Relaxed structures: Ti2MnF9

In Ti2MnF9, every Mn atom was replaced by Fe or Ni. Each began in the structure of Ti2MnF9, and the atoms and the lattice relaxed within its symmetry.

Ti2MnF9 (P-3m1), spin-polarized, relaxed in HSE06 (our DFT code):
{"group": "P-3m1", "cell": {"a": 5.593, "c": 6.852}, "sites": [["F", "3f", 0, 0.5, 0.5], ["F", "6i", 0.1729, 0.3459, 0.185], ["Mn", "1a", 0, 0, 0], ["Ti", "2d", "1/3", "2/3", 0.3348]]}

Ti2MnF9 (P-3m1), spin-polarized, relaxed in HSE12 (our DFT code):
{"group": "P-3m1", "cell": {"a": 5.582, "c": 6.842}, "sites": [["F", "3f", 0, 0.5, 0.5], ["F", "6i", 0.173, 0.346, 0.1854], ["Mn", "1a", 0, 0, 0], ["Ti", "2d", "1/3", "2/3", 0.3351]]}

Ti2MnF9 (P-3m1), spin-polarized, relaxed in LDA (CP2K):
{"group": "P-3m1", "cell": {"a": 5.457, "c": 6.779}, "sites": [["F", "3f", 0, 0.5, 0.5], ["F", "6i", 0.1708, 0.3417, 0.1809], ["Mn", "1a", 0, 0, 0], ["Ti", "2d", "1/3", "2/3", 0.3341]]}

Ti2FeF9 (P-3m1), spin-polarized, relaxed in r2SCAN (our DFT code) (doubtful):
{"group": "P-3m1", "cell": {"a": 5.538, "c": 6.708}, "sites": [["F", "3f", 0, 0.5, 0.5], ["F", "6i", 0.1695, 0.3389, 0.175], ["Fe", "1a", 0, 0, 0], ["Ti", "2d", "1/3", "2/3", 0.3303]]}

Ti2FeF9 (P-3m1), spin-polarized, relaxed in LDA (SIESTA):
{"group": "P-3m1", "cell": {"a": 5.387, "c": 6.633}, "sites": [["F", "3f", 0, 0.5, 0.5], ["F", "6i", 0.1689, 0.3377, 0.1729], ["Fe", "1a", 0, 0, 0], ["Ti", "2d", "1/3", "2/3", 0.3275]]}

Ti2NiF9 (P-3m1), spin-polarized, relaxed in r2SCAN (our DFT code) (doubtful):
{"group": "P-3m1", "cell": {"a": 5.494, "c": 6.652}, "sites": [["F", "3f", 0, 0.5, 0.5], ["F", "6i", 0.1684, 0.3367, 0.174], ["Ni", "1a", 0, 0, 0], ["Ti", "2d", "1/3", "2/3", 0.3263]]}

Ti2NiF9 (P-3m1), spin-polarized, relaxed in HSE06 (our DFT code) (doubtful):
{"group": "P-3m1", "cell": {"a": 5.507, "c": 6.673}, "sites": [["F", "3f", 0, 0.5, 0.5], ["F", "6i", 0.1694, 0.3387, 0.1757], ["Ni", "1a", 0, 0, 0], ["Ti", "2d", "1/3", "2/3", 0.3272]]}

Ti2NiF9 (P-3m1), spin-polarized, relaxed in HSE12 (our DFT code) (doubtful):
{"group": "P-3m1", "cell": {"a": 5.496, "c": 6.66}, "sites": [["F", "3f", 0, 0.5, 0.5], ["F", "6i", 0.1694, 0.3387, 0.1759], ["Ni", "1a", 0, 0, 0], ["Ti", "2d", "1/3", "2/3", 0.3274]]}
